Sc4BiSe3 (P2/c)

This crystal was modelled from Sc4AsSe3 (I4/mmm; itself a constructed crystal) by replacing As by Bi, then rearranging the Bi and Se atoms into a pattern of space group P2/c.

Method
The geometry is from r2SCAN (our DFT code, 500 eV cutoff) under symmetry constraints. Single-point runs followed with the hybrid HSE06 (our DFT code). Values from PBEsol (our DFT code) and the machine-learned potential SevenNet-0 follow a separate relaxation.

Computing times, on virtual CPUs of a shared AMD EPYC server
Method | k-points | One run
r2SCAN (our DFT code) | 5×5×4 | 1.8 min on 2 CPUs
r2SCAN (VASP) | 5×5×4 | not given
PBEsol (our DFT code) | 5×5×4 | 1.9 min on 1 CPU
MS-PBEl (VASP) | 5×5×4 | not given
r2SCAN+SOC (our DFT code) | 5×5×4 | 3.1 min on 6 CPUs
HSE06 (our DFT code) | 5×5×4 | 2.3 min on 8 CPUs
HSEsol (our DFT code) | 5×5×4 | 3 min on 8 CPUs
SevenNet-0 | n/a | under 1 s on 1 CPU
One run is the wall time to compute the 16-atom cell from scratch, at fixed geometry with those k-points, plus any analysis of its bands, orbitals and charges, which differs between methods.

HSE06 tends to make a metal's bands too wide and its moments too large, so a GGA is often nearer to measurement. The density of states is a broadened average over interpolated bands, and can be 20% or more from the value at the Fermi level itself.

Structure
The crystal is monoclinic (P2/c). Its primitive cell in fractional coordinates:
a, b, c = 6.884, 6.849, 7.921 Å; α, β, γ = 90°, 90°, 70.62°
Sc 0.2691 0.7497 0.7361
Sc 0.735 0.258 0.2592
Sc 0.7309 0.2503 0.7361
Sc 0.265 0.742 0.2592
Sc 0.7309 0.7503 0.0139
Sc 0.265 0.242 0.4908
Sc 0.2691 0.2497 0.0139
Sc 0.735 0.758 0.4908
Bi 0 0 0.999
Bi 0 0.5 0.751
Se 0.5 0.5 0.4984
Se 0.5 0.5 0.9992
Se 0 0 0.4962
Se 0.5 0 0.2516
Se 0.5 0 0.7508
Se 0 0.5 0.2538

Properties
Property | r2SCAN | HSE06 | PBEsol | SevenNet-0
Formation energy (eV/atom) | −1.548 | n/a | −1.415 | −1.420
Volume per atom (Å³) | 22.02 | n/a | 21.24 | 22.47
Density of states within 0.4 eV of E_F (states/eV per atom) | 0.55 | 0.44 | 0.54 | n/a

It has no band gap in r2SCAN, and the states at the Fermi level are mainly Sc d. It has none in HSE06 or HSEsol either.

Stability
At 0 K, SevenNet-0 finds a vibration that is very soft or unstable.